Relaxed structures: I4/mmm TiH2(101) on Ima2 Ca2Al2O5(110)

10 cells of TiH2(101) on 2 of Ca2Al2O5(110), with [15-1] along [1-1-1]; the film is strained by −0.7% and −3.9% in the plane and +2.3% along its normal. The learned potential PET-MAD placed the film on the substrate, for up to three pairs of terminations. DFT then relaxed up to 6 Å on each side of the interface, with the rest of the substrate held and the rest of the film rigid, and the same atoms of each slab alone.

The interface (32 Al, 32 Ca, 80 H, 80 O and 40 Ti atoms), relaxed in r2SCAN+rVV10:
264
Lattice="-2.6071 7.6774 0 -10.4283 0 0 0 0 44.8" pbc="T T F"
O -10.393 2.185 7.04
O -5.082 2.27 7.14
Ca -7.088 1.222 7.307
Ca -3.099 1.309 7.424
Al -10.337 0.573 7.551
O -11.585 7.491 8.157
O -3.831 7.471 8.25
Al -10.734 3.255 8.435
O -9.04 7.233 8.366
Al -5.371 3.307 8.496
O -10.54 4.955 8.468
O -4.974 4.983 8.543
O -6.425 7.331 8.48
O -2.059 3.001 8.739
Ca -7.726 5.465 8.673
O -7.153 3.1 8.759
Ca -2.574 5.311 8.825
Al -10.364 6.591 9.373
Al -5.143 6.596 9.448
O -9.811 2.605 9.823
O -4.553 2.6 9.94
Ca -5.238 0.393 10.149
Al -8.034 2.541 10.214
Al -2.801 2.521 10.308
Ca -10.419 0.449 10.387
O -7.707 0.859 10.495
O -2.332 0.898 10.641
O -11.701 6.123 10.612
O -9.091 5.987 10.67
O -6.446 6.002 10.696
O -3.833 6.101 10.679
O -7.753 3.698 11.505
O -2.48 3.79 11.468
Ca -10.394 4.21 11.51
Ca -5.186 4.202 11.534
Al -7.775 5.643 11.949
Al -2.547 5.69 11.985
O -5.098 0 12.414
Ca -10.372 7.187 12.363
Ca -5.245 7.177 12.41
O -12.864 7.638 12.495
O -11.688 5.337 13.294
O -9.081 5.346 13.27
O -6.474 5.337 13.294
O -3.867 5.346 13.27
O -10.302 2.938 13.504
O -5.088 2.938 13.504
Al -10.634 1.226 13.607
Al -5.42 1.226 13.607
Ca -7.805 3.332 13.831
Ca -2.591 3.332 13.831
O -7.176 1.109 13.917
O -1.962 1.109 13.917
Al -10.378 4.732 14.493
Al -5.164 4.732 14.493
O -9.783 0.677 15.069
O -4.569 0.677 15.069
Ca -7.805 6.133 15.155
Ca -2.591 6.133 15.155
Al -8.027 0.561 15.379
Al -2.813 0.561 15.379
O -10.302 6.526 15.481
O -5.088 6.526 15.481
O -11.688 4.127 15.692
O -9.081 4.118 15.716
O -6.474 4.127 15.692
O -3.867 4.118 15.716
O -7.695 1.784 16.582
O -2.481 1.784 16.582
Ca -10.412 2.295 16.595
Ca -5.198 2.295 16.595
Al -7.771 3.786 17.017
Al -2.557 3.786 17.017
Ca -10.412 5.276 17.439
Ca -5.198 5.276 17.439
O -7.695 5.787 17.452
O -2.481 5.787 17.452
O -6.474 3.445 18.342
O -1.26 3.445 18.342
O -9.081 3.454 18.318
O -3.867 3.454 18.318
O -10.302 1.045 18.552
O -5.088 1.045 18.552
Al -8.027 7.01 18.654
Al -2.813 7.01 18.654
Ca -7.805 1.439 18.879
Ca -2.591 1.439 18.879
O -9.783 6.894 18.965
O -4.569 6.894 18.965
Al -10.378 2.839 19.541
Al -5.164 2.839 19.541
O -12.39 6.462 20.117
O -7.176 6.462 20.117
Ca -7.805 4.24 20.203
Ca -2.591 4.24 20.203
Al -10.634 6.346 20.427
Al -5.42 6.346 20.427
O -10.302 4.633 20.529
O -5.088 4.633 20.529
O -6.474 2.234 20.739
O -1.26 2.234 20.739
O -9.081 2.225 20.764
O -3.867 2.225 20.764
Ca -5.18 0.404 21.636
O -10.304 7.597 21.584
O -5.075 7.564 21.623
Ca -10.436 0.369 21.681
Al -7.771 1.89 22.063
Al -2.552 1.922 22.087
Ca -10.399 3.363 22.463
Ca -5.175 3.376 22.496
O -7.719 3.847 22.525
O -2.517 3.831 22.478
O -3.881 1.572 23.342
O -9.065 1.522 23.41
O -6.492 1.518 23.392
O -1.221 1.602 23.373
O -2.409 6.629 23.485
O -7.76 6.746 23.501
Al -8.06 5.059 23.732
Al -2.748 4.961 23.753
Ca -10.472 7.141 23.757
Ca -5.175 7.223 23.881
O -9.814 4.944 24.105
O -4.483 4.962 24.265
Al -5.182 0.934 24.581
Al -10.385 1.101 24.686
O -7.18 4.531 25.215
Ca -7.753 2.241 25.283
O -1.928 4.425 25.28
Ca -2.694 2.096 25.534
O -3.888 0.229 25.595
O -1.286 0.386 25.623
O -5.225 2.555 25.582
Al -5.455 4.242 25.554
Al -10.6 4.284 25.555
O -9.124 0.049 25.746
O -6.539 0.15 25.747
O -10.086 2.649 25.673
Ca -3.061 6.278 26.31
Ca -7.492 6.375 26.543
Al -10.431 7.216 26.745
O -10.143 5.439 26.864
O -5.13 5.239 26.986
H -6.775 2.25 28.42
H -1.554 2.253 28.407
H -3.985 3.613 28.387
H -9.236 3.699 28.432
H -12.125 5.335 28.405
H -3.955 6.944 28.439
H -4.15 0.613 28.509
H -9.328 0.726 28.508
H -9.147 7.018 28.473
H -6.928 5.382 28.601
Ti -4.992 5.269 28.851
Ti -10.194 5.353 28.926
Ti -7.607 0.724 29.312
Ti -2.361 0.687 29.3
Ti -4.984 2.226 29.273
Ti -10.205 2.267 29.255
Ti -2.37 3.771 29.32
Ti -7.605 3.759 29.363
Ti -12.742 6.856 29.374
Ti -7.565 6.887 29.569
H -5.796 3.818 29.858
H -11.01 3.855 29.856
H -3.299 5.31 29.907
H -10.971 6.794 29.946
H -5.745 6.763 29.93
H -5.859 0.747 30.028
H -0.608 0.717 29.955
H -8.47 2.233 29.981
H -3.227 2.218 29.957
H -8.527 5.311 29.971
H -7.572 0.672 31.226
H -2.343 0.668 31.194
H -10.189 2.225 31.17
H -4.966 2.226 31.184
H -7.582 3.749 31.225
H -2.361 3.749 31.188
H -10.183 5.28 31.184
H -4.953 5.274 31.202
H -2.347 6.809 31.228
H -7.564 6.817 31.37
Ti -0.598 0.675 31.917
Ti -8.449 2.202 31.922
Ti -3.212 2.209 31.916
Ti -11.038 3.756 31.881
Ti -5.811 3.757 31.888
Ti -8.462 5.262 31.934
Ti -3.222 5.27 31.894
Ti -11.016 6.798 31.915
Ti -5.774 6.791 31.929
Ti -5.832 0.702 31.963
H -9.278 0.661 32.612
H -4.051 0.669 32.616
H -6.687 2.231 32.609
H -1.456 2.211 32.602
H -9.298 3.728 32.609
H -4.063 3.738 32.601
H -11.892 5.274 32.601
H -6.678 5.27 32.607
H -9.279 6.816 32.623
H -4.037 6.81 32.609
H -5.795 0.653 33.868
H -0.581 0.653 33.868
H -8.402 2.188 33.868
H -3.188 2.188 33.868
H -11.009 3.724 33.868
H -5.795 3.724 33.868
H -8.402 5.259 33.868
H -3.188 5.259 33.868
H -11.009 6.795 33.868
H -5.795 6.795 33.868
Ti -9.25 0.654 34.54
Ti -4.036 0.654 34.54
Ti -6.643 2.19 34.54
Ti -1.429 2.19 34.54
Ti -9.25 3.725 34.54
Ti -4.036 3.725 34.54
Ti -11.857 5.261 34.54
Ti -6.643 5.261 34.54
Ti -9.25 6.796 34.54
Ti -4.036 6.796 34.54
H -7.489 0.652 35.242
H -2.275 0.652 35.242
H -10.096 2.188 35.242
H -4.882 2.188 35.242
H -7.489 3.723 35.242
H -2.275 3.723 35.242
H -10.096 5.259 35.242
H -4.882 5.259 35.242
H -12.703 6.794 35.242
H -7.489 6.794 35.242
H -9.188 0.656 36.456
H -3.974 0.656 36.456
H -6.581 2.191 36.456
H -1.367 2.191 36.456
H -9.188 3.727 36.456
H -3.974 3.727 36.456
H -11.795 5.262 36.456
H -6.581 5.262 36.456
H -9.188 6.798 36.456
H -3.974 6.798 36.456
Ti -7.429 0.657 37.087
Ti -2.215 0.657 37.087
Ti -10.037 2.193 37.087
Ti -4.822 2.193 37.087
Ti -7.429 3.728 37.087
Ti -2.215 3.728 37.087
Ti -10.037 5.264 37.087
Ti -4.822 5.264 37.087
Ti -12.644 6.799 37.087
Ti -7.429 6.799 37.087
H -5.684 0.655 37.892
H -0.47 0.655 37.892
H -8.292 2.191 37.892
H -3.078 2.191 37.892
H -10.899 3.727 37.892
H -5.684 3.727 37.892
H -8.292 5.262 37.892
H -3.077 5.262 37.892
H -10.899 6.797 37.892
H -5.684 6.797 37.892

The slab of Ima2 Ca2Al2O5(110) alone (32 Al, 32 Ca and 80 O atoms), relaxed in r2SCAN+rVV10:
144
Lattice="-2.6071 7.6774 0 -10.4283 0 0 0 0 33.6" pbc="T T F"
O -10.393 2.185 6.832
O -5.082 2.27 6.933
Ca -7.088 1.222 7.099
Ca -3.099 1.309 7.216
Al -10.337 0.573 7.343
O -11.585 7.491 7.949
O -3.831 7.471 8.042
Al -10.734 3.255 8.227
O -9.04 7.233 8.158
Al -5.371 3.307 8.288
O -10.54 4.955 8.26
O -4.974 4.983 8.335
O -6.425 7.331 8.273
O -2.059 3.001 8.531
Ca -7.726 5.465 8.465
O -7.153 3.1 8.552
Ca -2.574 5.311 8.617
Al -10.364 6.591 9.165
Al -5.143 6.596 9.241
O -9.811 2.605 9.615
O -4.553 2.6 9.732
Ca -5.238 0.393 9.942
Al -8.034 2.541 10.006
Al -2.801 2.521 10.101
Ca -10.419 0.449 10.179
O -7.707 0.859 10.288
O -2.332 0.898 10.433
O -11.701 6.123 10.404
O -9.091 5.987 10.463
O -6.446 6.002 10.488
O -3.833 6.101 10.472
O -7.753 3.698 11.297
O -2.48 3.79 11.26
Ca -10.394 4.21 11.302
Ca -5.186 4.202 11.327
Al -7.775 5.643 11.742
Al -2.547 5.69 11.777
O -5.098 0 12.206
Ca -10.372 7.187 12.155
Ca -5.245 7.177 12.202
O -12.864 7.638 12.287
O -11.688 5.337 13.086
O -9.081 5.346 13.062
O -6.474 5.337 13.086
O -3.867 5.346 13.062
O -10.302 2.938 13.297
O -5.088 2.938 13.297
Al -10.634 1.226 13.399
Al -5.42 1.226 13.399
Ca -7.805 3.332 13.623
Ca -2.591 3.332 13.623
O -7.176 1.109 13.709
O -1.962 1.109 13.709
Al -10.378 4.732 14.285
Al -5.164 4.732 14.285
O -9.783 0.677 14.861
O -4.569 0.677 14.861
Ca -7.805 6.133 14.947
Ca -2.591 6.133 14.947
Al -8.027 0.561 15.171
Al -2.813 0.561 15.171
O -10.302 6.526 15.273
O -5.088 6.526 15.273
O -11.688 4.127 15.484
O -9.081 4.118 15.508
O -6.474 4.127 15.484
O -3.867 4.118 15.508
O -7.695 1.784 16.374
O -2.481 1.784 16.374
Ca -10.412 2.295 16.387
Ca -5.198 2.295 16.387
Al -7.771 3.786 16.809
Al -2.557 3.786 16.809
Ca -10.412 5.276 17.231
Ca -5.198 5.276 17.231
O -7.695 5.787 17.244
O -2.481 5.787 17.244
O -6.474 3.445 18.134
O -1.26 3.445 18.134
O -9.081 3.454 18.11
O -3.867 3.454 18.11
O -10.302 1.045 18.345
O -5.088 1.045 18.345
Al -8.027 7.01 18.447
Al -2.813 7.01 18.447
Ca -7.805 1.439 18.671
Ca -2.591 1.439 18.671
O -9.783 6.894 18.757
O -4.569 6.894 18.757
Al -10.378 2.839 19.333
Al -5.164 2.839 19.333
O -12.39 6.462 19.909
O -7.176 6.462 19.909
Ca -7.805 4.24 19.995
Ca -2.591 4.24 19.995
Al -10.634 6.346 20.219
Al -5.42 6.346 20.219
O -10.302 4.633 20.321
O -5.088 4.633 20.321
O -6.474 2.234 20.532
O -1.26 2.234 20.532
O -9.081 2.225 20.556
O -3.867 2.225 20.556
O -10.296 7.616 21.336
Ca -5.166 0.409 21.42
O -5.068 7.562 21.412
Ca -10.446 0.379 21.451
Al -7.772 1.895 21.846
Al -2.547 1.914 21.868
Ca -10.395 3.376 22.291
Ca -5.178 3.368 22.312
O -2.479 3.834 22.292
O -7.751 3.845 22.386
O -3.871 1.558 23.119
O -9.061 1.495 23.186
O -6.503 1.46 23.185
O -1.223 1.578 23.166
O -2.366 6.649 23.268
O -7.75 6.769 23.289
Ca -10.466 7.149 23.441
Al -2.759 4.987 23.552
Al -8.061 5.094 23.598
Ca -5.154 7.178 23.675
O -4.508 4.941 23.965
O -9.833 5.008 23.969
Al -5.149 0.898 24.377
Al -10.365 1.059 24.461
Ca -7.728 2.28 25.004
Ca -2.625 2.1 25.147
O -1.981 4.442 25.094
O -7.184 4.582 25.068
O -5.27 2.561 25.279
O -3.826 0.264 25.401
O -1.228 0.327 25.42
O -10.122 2.652 25.385
Al -10.646 4.287 25.395
Al -5.415 4.269 25.363
O -9.061 0.107 25.614
O -6.378 0.081 25.655
Ca -3.109 6.246 26.301
Al -10.337 6.983 26.252
Ca -7.092 6.369 26.556
O -5.084 5.287 26.723
O -10.349 5.38 26.782

The strained slab of I4/mmm TiH2(101) alone (80 H and 40 Ti atoms), relaxed in r2SCAN+rVV10:
120
Lattice="-2.6071 7.6774 0 -10.4283 0 0 0 0 22.4" pbc="T T F"
H -9.383 0.656 6.356
H -4.169 0.655 6.356
H -6.776 2.191 6.356
H -1.562 2.191 6.356
H -9.383 3.727 6.356
H -4.169 3.726 6.356
H -11.99 5.262 6.356
H -6.776 5.262 6.356
H -9.383 6.797 6.356
H -4.169 6.797 6.356
Ti -7.638 0.655 7.234
Ti -2.423 0.655 7.235
Ti -10.245 2.191 7.235
Ti -5.03 2.19 7.234
Ti -7.638 3.726 7.234
Ti -2.424 3.726 7.235
Ti -10.245 5.262 7.234
Ti -5.03 5.261 7.234
Ti -7.638 6.797 7.234
Ti -2.423 6.797 7.234
H -5.879 0.655 7.891
H -0.665 0.655 7.891
H -8.486 2.19 7.891
H -3.272 2.19 7.891
H -11.094 3.726 7.891
H -5.879 3.726 7.891
H -8.486 5.261 7.891
H -3.272 5.261 7.891
H -11.094 6.797 7.891
H -5.879 6.797 7.891
H -7.591 0.657 9.131
H -2.377 0.657 9.131
H -10.198 2.192 9.131
H -4.984 2.192 9.131
H -7.591 3.728 9.131
H -2.377 3.728 9.131
H -10.198 5.263 9.131
H -4.984 5.263 9.131
H -7.591 6.799 9.131
H -2.377 6.799 9.131
Ti -5.831 0.657 9.867
Ti -0.617 0.657 9.867
Ti -8.438 2.193 9.867
Ti -3.224 2.192 9.867
Ti -11.045 3.728 9.867
Ti -5.831 3.728 9.867
Ti -8.438 5.263 9.867
Ti -3.224 5.263 9.867
Ti -11.045 6.799 9.867
Ti -5.831 6.799 9.867
H -9.287 0.658 10.56
H -4.073 0.657 10.56
H -6.68 2.193 10.56
H -1.465 2.193 10.56
H -9.287 3.728 10.56
H -4.073 3.728 10.56
H -11.894 5.264 10.56
H -6.68 5.264 10.56
H -9.287 6.799 10.56
H -4.072 6.799 10.56
H -5.778 0.659 11.82
H -0.564 0.659 11.82
H -8.385 2.195 11.82
H -3.171 2.195 11.82
H -10.992 3.73 11.82
H -5.778 3.73 11.82
H -8.385 5.265 11.82
H -3.171 5.265 11.82
H -10.992 6.801 11.82
H -5.778 6.801 11.82
Ti -9.233 0.661 12.492
Ti -4.019 0.661 12.492
Ti -6.626 2.196 12.492
Ti -1.412 2.196 12.492
Ti -9.233 3.732 12.492
Ti -4.019 3.732 12.492
Ti -11.841 5.267 12.492
Ti -6.626 5.267 12.492
Ti -9.233 6.803 12.492
Ti -4.019 6.803 12.492
H -7.472 0.659 13.194
H -2.258 0.659 13.194
H -10.079 2.194 13.194
H -4.865 2.194 13.194
H -7.472 3.73 13.194
H -2.258 3.73 13.194
H -10.079 5.265 13.194
H -4.865 5.265 13.194
H -12.686 6.8 13.194
H -7.472 6.8 13.194
H -9.171 0.662 14.408
H -3.957 0.662 14.408
H -6.564 2.198 14.408
H -1.35 2.198 14.408
H -9.171 3.733 14.408
H -3.957 3.733 14.408
H -11.778 5.269 14.408
H -6.564 5.269 14.408
H -9.171 6.804 14.408
H -3.957 6.804 14.408
Ti -7.412 0.664 15.039
Ti -2.198 0.664 15.039
Ti -10.02 2.199 15.039
Ti -4.805 2.199 15.039
Ti -7.412 3.735 15.039
Ti -2.198 3.735 15.039
Ti -10.02 5.27 15.039
Ti -4.805 5.27 15.039
Ti -12.627 6.805 15.039
Ti -7.412 6.805 15.039
H -5.668 0.662 15.843
H -0.453 0.662 15.843
H -8.275 2.197 15.843
H -3.061 2.197 15.843
H -10.882 3.733 15.843
H -5.668 3.733 15.843
H -8.275 5.268 15.843
H -3.061 5.268 15.843
H -10.882 6.804 15.843
H -5.668 6.804 15.843
